Relaxed structures: amorphous SiO2/HfO2 with an oxide layer of 75% Zr and 25% Ba

Each slab has the added oxide between SiO2 below and HfO2 above. Learned potentials melted, quenched and relaxed it. DFT then relaxed only its middle, for up to 12 steps.

A slab (Ba2Hf24O110Si24Zr6), relaxed in r2SCAN:
166
Lattice="10.5 0 0 0 10.5 0 0 0 29" pbc="T T F"
O 7.251 0.693 5.122
O 4.544 0.043 5.206
O 0.292 7.362 5.153
O 9.718 9.804 5.238
O 3.735 7.748 5.347
O 1.915 9.595 5.278
O 5.562 2.706 5.596
O 0.119 4.393 5.571
Si 0.486 8.895 5.723
Si 3.477 9.357 5.728
Si 5.759 1.071 5.759
Si 8.717 0.44 5.854
O 9.642 1.796 5.853
O 4.323 5.068 5.853
Si 0.344 5.976 6.05
Si 3.5 6.407 6.309
Si 5.507 4.121 6.468
O 1.92 6.02 6.527
Si 10.071 3.192 6.565
O 6.832 5.11 6.599
O 9.479 6.137 6.979
O 8.721 3.647 7.33
O 8.28 10.356 7.326
O 5.866 0.78 7.355
O 0.529 8.757 7.357
O 3.595 9.379 7.357
Si 8.234 5.179 7.467
O 4.152 6.838 7.736
O 6.113 8.684 7.742
O 0.654 3.058 7.781
O 5.189 3.599 7.976
Si 6.819 10.139 8.009
Si 4.563 8.34 8.161
O 0.574 0.648 8.353
Si 0.458 9.596 8.729
O 8.096 5.505 9.011
Si 0.481 2.098 9.068
O 6.962 2.682 9.495
Si 5.652 3.658 9.498
O 9.615 9.162 9.561
O 7.071 10.33 9.556
O 1.672 9.215 9.736
O 9.554 2.237 9.817
O 4.519 8.55 9.785
O 6.007 5.107 10.09
O 1.58 2.317 10.243
Si 8.177 2.626 10.529
O 4.54 2.969 10.461
Si 7.564 5.599 10.6
O 8.643 6.934 10.819
Si 9.279 8.374 10.947
Si 7.069 10.467 11.127
O 8.215 4.09 11.266
Si 4.574 8.939 11.366
Si 1.545 9.289 11.35
O 7.787 1.381 11.573
O 5.516 10.313 11.572
O 8.115 9.322 11.745
Si 1.623 1.844 11.8
O 0.21 8.423 11.789
O 1.177 0.28 11.871
O 3.037 9.044 11.909
Si 4.296 3.169 12.043
O 6.922 5.914 12.15
O 3.616 4.622 12.328
O 3.119 2.057 12.431
O 5.302 7.97 12.39
O 0.472 2.456 12.731
O 5.664 3.102 12.919
Zr 7.209 4.366 13.438
Si 3.712 5.389 13.737
O 8.86 3.26 13.778
Zr 6.632 7.441 13.767
Ba 9.111 0.428 13.974
O 0.953 4.601 13.974
O 2.675 6.574 13.983
Si 10.473 3.342 14.057
O 5.288 5.803 14.082
O 8.272 6.264 14.111
O 7.357 9.101 14.756
O 3.561 4.408 15.088
O 0.278 2.291 15.316
O 0.528 9.854 15.284
Zr 1.575 5.743 15.518
O 7.002 4.472 15.594
Ba 2.572 0.87 15.68
O 9.855 4.524 15.86
O 0.131 7.059 15.911
O 6.405 7.088 15.973
Zr 8.556 5.996 16.052
Zr 5.185 5.263 16.219
O 3.323 6.561 16.585
O 6.719 0.571 16.664
Zr 0.081 8.895 16.834
Hf 7.002 9.07 16.763
Hf 10.392 3.178 17.201
O 8.618 7.734 17.241
O 9.022 10.18 17.425
O 5.2 3.606 17.519
O 1.33 4.721 17.47
O 1.428 1.93 17.633
O 5.099 8.915 17.75
Hf 6.465 2.067 17.94
O 1.667 9.721 17.86
O 8.613 5.336 18.121
O 8.616 2.541 18.176
O 5.285 5.993 18.235
Hf 3.815 7.355 18.306
O 4.772 1.147 18.353
O 1.679 7.246 18.766
Hf 8.544 7.173 19.248
O 7.309 8.841 19.171
Hf 1.508 5.259 19.387
Hf 8.751 10.377 19.375
Hf 1.741 2.028 19.517
O 0.166 3.508 19.468
O 3.013 3.587 19.526
Hf 4.906 4.453 19.473
O 9.992 8.676 19.535
Hf 5.048 10.105 19.463
O 6.64 3.396 19.691
Hf 8.528 4.123 19.66
Hf 1.566 9.111 19.711
O 3.559 8.709 19.846
O 6.913 0.757 19.875
O 0.069 0.724 20.037
O 3.453 5.976 20.002
O 3.113 0.668 20.114
O 7.171 5.969 20.125
O 10.161 5.991 20.085
O 1.621 4.726 21.683
O 5.12 4.724 21.681
O 8.617 4.727 21.684
O 1.622 9.977 21.68
O 5.119 9.973 21.682
O 8.617 9.976 21.679
O 1.621 2.003 21.876
O 5.119 2 21.877
O 8.619 2.003 21.875
O 5.119 7.249 21.876
O 1.619 7.252 21.875
O 8.619 7.251 21.875
Hf 3.369 0.886 22.167
Hf 6.869 0.886 22.166
Hf 10.369 0.889 22.163
Hf 3.368 6.135 22.165
Hf 6.868 6.135 22.167
Hf 10.368 6.137 22.167
Hf 1.621 3.472 23.267
Hf 5.12 3.471 23.265
Hf 8.62 3.471 23.267
Hf 1.62 8.722 23.263
Hf 5.12 8.719 23.265
Hf 8.62 8.722 23.263
O 3.37 4.763 23.638
O 6.867 4.762 23.639
O 10.369 4.765 23.64
O 3.369 10.012 23.639
O 6.87 10.013 23.638
O 10.368 10.015 23.633
O 3.369 2.322 23.694
O 6.87 2.322 23.693
O 10.369 2.324 23.691
O 3.368 7.571 23.69
O 6.869 7.572 23.692
O 10.369 7.575 23.691

A slab (Ba2Hf24O110Si24Zr6), relaxed in r2SCAN:
166
Lattice="10.5 0 0 0 10.5 0 0 0 29" pbc="T T F"
O 6.674 5.241 5.128
O 9.338 4.465 5.268
O 5.724 2.921 5.372
O 8.583 6.984 5.357
O 5.652 0.36 5.501
O 0.932 2.723 5.644
O 3.814 4.537 5.583
O 0.122 8.522 5.599
O 7.84 9.416 5.596
O 5.369 8.294 5.748
O 1.144 0.239 5.842
Si 5.435 4.437 5.826
Si 8.158 5.497 5.757
O 3.397 1.702 5.935
O 3.029 6.829 5.964
Si 9.041 8.372 6.013
Si 5.002 1.686 6.118
Si 0.051 3.935 6.222
Si 6.322 9.556 6.162
Si 1.845 1.586 6.345
O 1.177 5.092 6.444
Si 1.333 9.261 6.446
Si 2.759 5.348 6.545
O 2.973 9.179 6.489
Si 4.019 7.942 6.58
O 5.596 4.886 7.389
O 8.157 5.403 7.385
O 9.838 3.473 7.617
O 8.956 8.503 7.635
O 5.412 1.902 7.663
O 6.14 9.698 7.779
O 1.737 1.59 7.964
O 4.577 7.365 8.016
O 0.969 8.95 8.003
O 3.217 5.222 8.128
Si 8.679 4.283 8.435
Si 4.744 5.787 8.442
Si 9.995 9.21 8.648
O 9.903 0.354 8.697
O 7.448 3.324 8.893
Si 6.211 2.225 9.064
Si 0.71 1.253 9.166
Si 5.853 9.764 9.395
O 9.412 5.123 9.585
O 6.533 0.743 9.718
O 4.24 9.812 9.838
O 5.355 5.559 9.905
O 0.263 2.541 10.033
O 1.634 0.299 10.084
O 9.914 8.689 10.142
O 5.29 2.918 10.211
O 6.529 8.504 10.187
Si 2.873 9.997 10.718
Si 5.016 4.354 10.992
O 2.093 8.546 11.04
Si 9.514 5.65 11.096
Si 0.46 8.355 11.327
O 8.139 6.448 11.362
O 0.241 6.715 11.412
O 3.547 4.439 11.495
Si 0.061 2.761 11.647
Si 7.05 7.701 11.561
O 10 4.311 11.931
O 3.218 0.379 12.043
O 9.519 1.67 12.155
O 1.52 2.555 12.35
O 6.001 4.226 12.352
O 5.869 6.971 12.39
O 7.79 8.825 12.414
O 0.073 9.188 12.625
Ba 2.425 6.168 12.748
Zr 8.688 0.014 12.958
Si 2.392 1.38 13.083
O 6.891 0.957 13.158
Zr 5.608 2.374 13.223
O 3.654 2.031 13.916
O 1.468 0.605 14.096
Zr 5.828 5.947 14.143
O 2.43 8.24 14.429
O 3.905 5.038 14.616
Zr 0.733 9.339 14.776
O 9.276 10.263 14.766
O 5.066 7.483 14.897
O 5.833 2.8 15.061
O 10.144 7.547 15.076
O 1.165 5.104 15.202
O 7.458 6.02 15.417
Si 2.717 4.981 15.732
O 4.543 10.42 15.729
Zr 9.814 5.938 15.92
Hf 3.739 8.587 15.947
Hf 4.255 1.849 16.062
O 1.834 9.688 16.441
Ba 7.273 10.178 16.549
O 2.871 3.542 16.554
O 2.964 6.252 16.745
O 5.57 8.122 17.325
O 5.632 1.962 17.536
Hf 6.88 6.604 17.466
O 8.284 1.67 17.739
O 5.744 4.801 17.658
O 8.39 4.957 17.695
O 0.119 6.342 17.664
O 8.328 7.97 17.673
O 3.201 1.304 17.817
O 3.259 8.494 18.034
O 10.497 3.192 18.077
Hf 7.213 3.258 18.141
O 10.272 10.191 18.096
Hf 1.938 3.015 18.392
Hf 1.828 10.108 18.397
Hf 2.009 6.765 18.451
Hf 9.662 1.373 19.184
O 1.478 4.916 19.169
O 1.031 8.332 19.236
Hf 9.502 8.531 19.243
O 5.862 10.207 19.173
O 1.204 1.373 19.323
Zr 9.87 4.908 19.254
Hf 4.885 8.492 19.315
Hf 4.76 1.353 19.366
O 6.066 6.69 19.43
Hf 4.938 4.946 19.518
O 6.01 3.175 19.748
O 8.655 3.248 19.837
O 3.474 3.255 19.765
O 3.514 6.557 19.823
O 8.968 6.647 19.917
O 3.411 10.197 19.904
O 8.643 10.203 19.957
O 4.682 1.424 21.539
O 9.933 1.433 21.544
O 4.676 4.928 21.534
O 9.927 4.942 21.54
O 4.683 8.423 21.542
O 9.935 8.447 21.551
O 2.152 1.431 21.736
O 7.402 1.432 21.739
O 2.147 4.931 21.727
O 7.399 4.937 21.734
O 2.153 8.434 21.739
O 7.405 8.436 21.746
Hf 3.263 3.182 22.016
Hf 8.512 3.186 22.02
Hf 3.267 6.68 22.017
Hf 8.517 6.686 22.03
Hf 3.268 10.181 22.022
Hf 8.521 10.186 22.034
Hf 0.679 1.435 23.128
Hf 5.928 1.429 23.127
Hf 0.679 4.934 23.124
Hf 5.925 4.93 23.122
Hf 0.685 8.436 23.134
Hf 5.93 8.428 23.13
O 1.823 3.185 23.546
O 4.628 3.181 23.493
O 7.07 3.182 23.545
O 9.879 3.193 23.494
O 1.829 6.68 23.545
O 4.632 6.673 23.496
O 9.886 6.69 23.504
O 4.633 10.177 23.5
O 9.884 10.194 23.515
O 7.075 6.679 23.555
O 1.828 10.186 23.551
O 7.074 10.182 23.557

A slab (Ba2Hf24O110Si24Zr6), relaxed in r2SCAN:
166
Lattice="10.5 0 0 0 10.5 0 0 0 29" pbc="T T F"
O 9.456 5.36 5.078
O 6.75 5.894 5.099
O 4.896 7.964 5.074
O 4.37 0.25 5.374
O 0.571 7.324 5.374
O 1.628 4.806 5.46
O 4.18 5.397 5.532
O 2.514 9.02 5.475
Si 5.356 6.507 5.693
O 6.089 2.103 5.841
O 3.513 2.834 5.819
Si 0.357 5.767 5.813
Si 4.083 9.208 5.798
O 0.042 10.028 5.828
Si 8.049 5.33 5.905
Si 1.043 8.726 6.035
Si 3.06 4.377 6.133
Si 4.574 1.642 6.192
O 7.927 3.803 6.413
O 8.487 1.21 6.61
Si 7.349 2.369 6.821
Si 9.803 0.37 7.032
O 8.207 6.273 7.225
O 5.62 6.753 7.275
O 0.142 5.611 7.434
O 4.476 9.098 7.379
O 1.114 8.47 7.627
O 0.369 1.413 7.737
O 4.504 1.344 7.797
O 2.906 4.525 7.756
Si 4.758 7.742 8.213
O 9.441 9.755 8.161
Si 9.351 6.058 8.339
O 6.78 2.412 8.357
O 3.315 7.041 8.379
Si 0.017 8.71 8.785
Si 5.485 1.67 9.035
Si 2.932 5.601 8.961
O 9.594 7.423 9.107
Si 0.41 1.858 9.274
O 0.78 3.406 9.455
O 5.446 7.995 9.633
O 9.292 4.994 9.679
O 1.515 5.785 9.723
O 6.079 0.44 9.902
O 9.441 1.556 9.897
O 4.077 5.182 10.001
O 1.554 1.097 10.108
O 4.561 2.496 10.084
O 0.862 9.025 10.109
Si 0.508 4.699 10.355
O 6.625 4.824 10.569
Si 8.159 4.777 11.105
O 3.355 8.449 11.142
Si 5.156 5.185 11.187
Si 4.928 8.127 11.179
Si 6.338 0.28 11.511
Si 9.057 1.756 11.468
Si 1.76 8.702 11.462
O 8.44 3.256 11.589
Si 1.521 1.102 11.731
Si 4.325 2.454 11.692
O 7.889 0.679 11.852
O 0.388 4.674 11.899
O 5.19 6.66 11.879
O 5.865 9.268 11.881
O 8.498 5.999 12.016
O 0.026 1.615 12.229
O 2.775 2.115 12.16
O 4.686 3.973 12.208
O 1.099 7.514 12.22
O 5.354 1.346 12.28
O 1.803 10.132 12.262
Zr 10.127 6.533 13.282
O 9.575 8.309 13.889
Ba 2.194 3.821 14.526
O 8.9 5.635 14.749
O 0.949 6.006 14.744
O 3.72 5.806 15.016
O 2.324 9.231 15.163
O 8.058 10.228 15.474
O 4.727 0.859 15.739
Ba 6.284 6.063 15.652
Zr 2.699 7.283 15.777
Zr 9.594 9.053 15.768
O 1.595 1.649 16.137
Zr 2.925 0.201 16.306
Zr 10.004 5.789 16.341
Zr 6.59 0.652 16.413
O 7.554 2.35 16.42
O 4.499 8.037 16.429
O 8.414 7.654 16.512
O 0.737 4.181 16.627
O 0.692 7.669 16.584
O 8.937 4.679 17.806
Hf 1.232 2.8 17.946
O 2.686 9.436 18.035
O 6.477 9.525 17.96
O 9.822 9.518 18.006
O 2.993 4.037 18.137
O 2.756 6.854 18.099
O 3.042 1.496 18.208
O 6.114 4.144 18.154
O 6.161 1.555 18.326
O 9.83 1.937 18.273
Hf 7.963 2.945 18.309
O 6.309 6.918 18.287
Hf 4.578 8.097 18.409
O 9.827 6.913 18.516
Hf 8.054 8.111 18.537
Hf 1.017 8.12 18.613
Hf 4.565 2.923 18.757
O 0.87 4.353 19.485
Hf 9.829 0.399 19.681
Hf 2.728 5.436 19.684
Hf 2.77 0.226 19.788
Hf 6.363 0.173 19.796
Hf 9.63 5.35 19.769
Hf 6.262 5.458 19.774
O 4.582 9.588 19.81
O 1.002 9.601 19.983
O 8.118 9.572 19.96
O 1.135 1.6 20.106
O 8.032 1.583 20.114
O 7.946 4.245 20.056
O 4.471 6.823 20.113
O 4.505 4.318 20.174
O 1.184 6.833 20.223
O 7.971 6.824 20.208
O 4.532 1.574 20.289
O 2.787 0.432 21.865
O 6.297 0.432 21.866
O 9.787 0.43 21.869
O 2.787 5.682 21.865
O 6.294 5.683 21.867
O 9.787 5.679 21.869
O 2.786 2.955 22.058
O 6.289 2.957 22.059
O 9.786 2.955 22.065
O 2.788 8.206 22.057
O 6.291 8.207 22.061
O 9.789 8.205 22.063
Hf 4.538 1.843 22.349
Hf 4.539 7.092 22.349
Hf 1.036 1.84 22.351
Hf 8.037 1.839 22.354
Hf 1.037 7.091 22.35
Hf 8.04 7.09 22.352
Hf 2.788 4.426 23.447
Hf 6.289 4.426 23.449
Hf 2.79 9.676 23.447
Hf 6.292 9.676 23.449
Hf 9.787 4.426 23.452
Hf 9.79 9.675 23.452
O 1.038 0.468 23.824
O 4.54 0.469 23.817
O 8.039 0.466 23.828
O 1.037 5.718 23.823
O 4.537 5.719 23.819
O 8.038 5.716 23.826
O 1.039 3.278 23.876
O 4.536 3.279 23.873
O 8.035 3.276 23.879
O 1.041 8.528 23.875
O 4.539 8.529 23.874
O 8.04 8.525 23.878

A slab (Ba2Hf24O110Si24Zr6), relaxed in r2SCAN:
166
Lattice="10.5 0 0 0 10.5 0 0 0 29" pbc="T T F"
O 3.771 7.743 5.073
O 9.585 5.311 5.176
O 9.465 2.635 5.299
O 1.26 6.575 5.35
O 9.933 0.17 5.351
O 5.697 9.625 5.353
O 1.648 9.165 5.45
O 7.476 1.032 5.714
O 9.752 8.157 5.729
O 6.062 6.858 5.844
Si 2.315 7.725 5.769
Si 10.224 6.617 5.914
Si 5.131 8.196 5.86
O 4.958 1.707 6.05
Si 9.016 1.282 6.067
Si 9.757 3.975 6.104
Si 0.182 9.459 6.066
Si 6.038 0.501 6.176
O 5.662 4.224 6.418
O 0.708 3.971 6.821
Si 4.71 3.021 6.988
O 3.136 3.356 7.016
Si 5.891 5.716 7.018
O 8.655 4.036 7.293
O 2.402 7.455 7.379
O 4.741 8.423 7.43
O 9.818 6.382 7.486
O 0.458 9.829 7.642
O 6.136 0.165 7.736
O 9.345 1.273 7.688
Si 1.774 3.389 7.887
O 4.539 5.926 7.909
O 7.151 5.95 8.007
Si 8.667 5.42 8.127
Si 3.788 7.325 8.186
O 1.317 1.88 8.317
Si 0.189 0.711 8.476
O 5.104 2.772 8.532
O 1.68 4.303 9.209
Si 6.27 10.46 9.371
O 9.146 5.607 9.647
O 3.648 7.585 9.72
O 7.59 9.591 9.841
O 0.156 0.189 10.009
O 0.495 8.004 9.995
O 6.489 1.402 10.096
Si 5.555 2.729 10.065
O 4.95 9.786 10.092
O 6.354 4.1 10.503
Si 10.017 6.744 10.451
Si 3.859 8.781 10.746
Si 0.874 9.414 10.748
Si 1.648 4.663 10.79
O 2.487 9.639 10.817
O 3.037 5.475 10.987
O 4.334 2.623 11.143
O 0.501 5.746 11.247
O 8.887 7.586 11.228
Si 7.81 8.794 11.256
O 6.4 8.164 11.632
O 1.545 3.45 11.819
Si 6.335 4.542 12.072
O 3.829 7.825 12.191
O 0.473 9.44 12.316
Si 3.523 6.142 12.351
O 5.083 5.59 12.472
O 8.364 9.68 12.539
O 7.544 5.46 12.573
Si 4.677 2.341 12.749
O 6.149 3.152 12.895
O 4.906 0.805 13.01
Zr 6.079 7.355 13.428
Si 9.773 9.547 13.424
O 2.608 5.702 13.59
Zr 1.679 3.727 13.811
O 3.75 3.082 13.851
O 10.268 4.157 14.1
O 9.841 0.414 14.283
Zr 8.664 5.344 14.347
Ba 3.327 9.826 14.325
O 9.901 8.28 14.412
O 5.811 9.009 14.455
Ba 7.011 0.899 14.631
O 1.816 1.812 14.772
O 7.442 7.045 14.804
O 4.68 6.859 14.979
O 7.495 4.174 15.27
O 1.988 7.797 15.671
O 1.968 4.359 15.922
O 4.681 1.012 15.99
Hf 0.356 1.118 15.959
O 9.732 5.982 15.991
Zr 3.183 6.216 16.161
Hf 3.48 2.56 16.257
Zr 0.083 7.797 16.331
Hf 6.1 7.892 16.305
O 4.574 4.417 16.398
O 9.837 2.597 16.572
O 10.297 9.831 16.807
O 6.616 9.661 16.934
Hf 0.068 4.41 17.014
Hf 6.489 4.371 17.002
O 1.848 1.685 17.338
O 6.986 6.348 17.313
O 7.052 2.458 17.38
O 4.406 7.407 17.492
O 1.197 6.341 17.644
Hf 5.839 0.747 18.024
O 4.459 2.381 18.017
O 9.081 7.88 18.063
O 8.765 4.523 18.252
O 7.947 0.596 18.729
Zr 9.396 9.79 18.732
O 0.877 3.939 18.762
O 4.758 9.912 19.01
O 6.418 4.414 19.141
Hf 8.118 6.32 19.098
O 0.599 10.483 19.214
Hf 1.214 1.914 19.31
Hf 7.986 2.716 19.276
O 3.261 4.878 19.282
Hf 4.596 8.064 19.497
Hf 1.448 5.792 19.569
Hf 4.565 3.51 19.65
O 6.417 7.233 19.921
O 6.218 1.939 19.966
O 9.78 2.129 19.99
O 9.962 6.451 20.011
O 2.807 7.294 20.015
O 2.989 2.074 20.083
O 4.647 3.268 21.647
O 8.146 3.269 21.65
O 1.142 3.269 21.653
O 1.147 8.52 21.663
O 4.649 8.521 21.663
O 8.15 8.523 21.664
O 4.646 0.741 21.85
O 4.648 5.994 21.846
O 1.146 0.742 21.85
O 8.146 0.742 21.857
O 1.148 5.994 21.851
O 8.147 5.997 21.852
Hf 2.896 1.858 22.133
Hf 6.396 1.857 22.135
Hf 9.895 1.86 22.139
Hf 2.898 7.111 22.144
Hf 6.397 7.112 22.143
Hf 9.898 7.112 22.145
Hf 1.146 4.522 23.237
Hf 4.646 4.521 23.232
Hf 8.145 4.521 23.235
Hf 1.146 9.776 23.246
Hf 4.646 9.775 23.247
Hf 8.146 9.774 23.25
O 2.897 3.229 23.602
O 6.395 3.227 23.604
O 9.893 3.229 23.61
O 2.896 8.482 23.617
O 6.398 8.479 23.619
O 9.899 8.481 23.62
O 2.896 0.425 23.668
O 6.393 0.422 23.671
O 9.897 0.424 23.672
O 2.898 5.67 23.665
O 6.394 5.668 23.664
O 9.896 5.67 23.665

A slab (Ba2Hf24O110Si24Zr6), relaxed in r2SCAN:
166
Lattice="10.5 0 0 0 10.5 0 0 0 29" pbc="T T F"
O 0.125 0.099 5.028
O 0.422 7.996 5.086
O 2.744 9.601 5.235
O 8.546 9.056 5.332
O 8.246 1.367 5.453
Si 1.164 9.407 5.494
O 7.656 3.997 5.637
O 8.871 6.288 5.595
Si 9.131 0.048 5.735
Si 9.46 7.758 5.816
O 4.395 0.877 6.185
O 6.388 6.367 6.172
O 4.925 8.612 6.25
Si 7.792 2.586 6.442
Si 7.702 5.45 6.371
Si 3.871 9.848 6.42
O 3.899 6.18 6.892
Si 5.206 7.167 6.933
O 3.931 3.467 6.996
O 6.352 2.299 7.096
O 1.158 9.436 7.106
Si 4.771 2.083 7.228
O 9.299 10.493 7.364
O 9.624 7.905 7.451
O 8.867 2.793 7.653
Si 3.706 4.853 7.828
Si 10.282 9.322 7.912
O 7.91 5.144 7.977
O 3.472 9.816 8.008
O 2.251 5.004 8.527
O 5.641 7.363 8.498
O 4.45 1.598 8.741
Si 8.786 3.986 8.764
O 10.249 4.589 8.778
O 4.819 4.983 9.053
Si 4.253 0.057 9.257
O 10.405 9.41 9.504
Si 1.055 4.946 9.584
Si 5.161 6.441 9.719
O 5.826 10.242 9.671
O 8.181 3.49 10.136
O 0.915 6.432 10.19
O 3.741 7.098 10.233
O 9.485 1.063 10.396
O 3.399 10.274 10.611
O 1.005 3.899 10.873
Si 9.649 9.835 10.903
Si 8.61 2.206 11.036
O 6.123 6.46 11.05
O 7.98 9.663 11.04
Si 6.63 0.035 11.066
O 7.179 1.563 11.525
Si 0.357 6.952 11.617
O 9.848 8.141 11.589
Si 3.258 6.62 11.681
O 3.357 5.035 11.815
Si 3.832 0.153 12.158
O 0.082 10.35 12.191
O 5.457 10.384 12.206
O 3.466 1.729 12.25
O 9.326 3.027 12.309
Si 0.126 4.042 12.266
O 1.883 7.258 12.323
O 10.212 5.636 12.405
Si 6.008 6.886 12.637
O 4.348 7.249 12.772
Zr 3.034 3.46 12.992
O 6.875 8.179 13.065
O 3.123 9.902 13.411
O 1.098 3.671 13.482
O 6.319 5.729 13.705
Si 10.43 10.02 13.755
O 8.855 9.726 14.021
O 4.421 3.394 14.315
Ba 7.456 2.103 14.365
Zr 2.897 7.798 14.438
Si 7.484 8.938 14.392
O 0.891 8.883 14.459
O 0.393 0.875 14.551
O 6.55 10.145 14.939
O 2.16 6.244 15.107
Zr 2.183 0.264 15.332
O 4.924 7.871 15.327
O 4.171 0.84 15.587
O 7.739 7.861 15.566
Zr 6.161 6.229 15.693
Ba 10.113 6.52 15.723
O 2.182 2.34 15.922
O 2.916 8.981 16.166
Zr 4.291 2.989 16.256
Zr 5.036 9.729 16.286
O 4.966 4.891 16.419
O 7.787 5.258 16.447
O 9.084 1.978 16.545
O 6.204 2.318 16.674
Hf 0.517 2.071 17.032
O 1.223 0.101 17.209
O 0.587 4.029 17.802
O 6.375 10.248 17.83
Hf 7.604 1.676 17.954
O 1.054 7.014 18.041
O 6.296 7.137 18.007
O 3.464 3.624 18.148
O 3.88 10.179 18.101
O 3.513 7.006 18.215
O 8.888 7.115 18.232
Hf 2.359 8.797 18.278
O 8.806 10.405 18.262
Hf 7.612 5.429 18.417
Hf 2.203 5.303 18.506
O 8.32 3.529 18.551
Hf 7.577 8.733 18.589
O 0.534 1.836 19.099
O 6.032 1.882 19.408
O 5.954 5.093 19.541
Hf 4.891 7.01 19.65
O 0.826 8.992 19.628
Hf 4.948 0.084 19.704
Hf 10.1 0.136 19.749
Hf 4.692 3.41 19.748
Hf 10.004 3.59 19.689
Hf 10.275 7.101 19.718
O 0.847 5.287 19.991
O 6.093 8.782 19.961
O 8.84 5.412 20.149
O 3.511 8.739 20.133
O 3.641 1.696 20.242
O 8.83 1.745 20.247
O 3.503 5.282 20.172
O 8.838 8.748 20.224
O 4.719 0.024 21.829
O 9.972 0.026 21.841
O 4.719 3.531 21.834
O 9.971 3.528 21.842
O 4.719 7.024 21.831
O 9.972 7.023 21.841
O 2.192 0.024 22.027
O 7.444 0.026 22.031
O 2.19 3.528 22.022
O 7.445 3.526 22.031
O 2.189 7.022 22.027
O 7.443 7.026 22.034
Hf 3.308 1.777 22.309
Hf 8.562 1.776 22.322
Hf 3.31 5.276 22.314
Hf 8.561 5.278 22.325
Hf 3.307 8.774 22.311
Hf 8.559 8.776 22.323
Hf 0.727 0.024 23.422
Hf 5.97 0.024 23.416
Hf 0.727 3.525 23.423
Hf 5.973 3.526 23.419
Hf 0.725 7.023 23.425
Hf 5.969 7.025 23.42
O 1.874 1.778 23.838
O 4.677 1.777 23.783
O 7.118 1.776 23.843
O 9.931 1.776 23.796
O 1.873 5.271 23.845
O 4.675 5.284 23.792
O 7.117 5.274 23.847
O 9.929 5.281 23.802
O 1.875 8.772 23.844
O 4.676 8.777 23.784
O 7.118 8.776 23.847
O 9.932 8.777 23.795
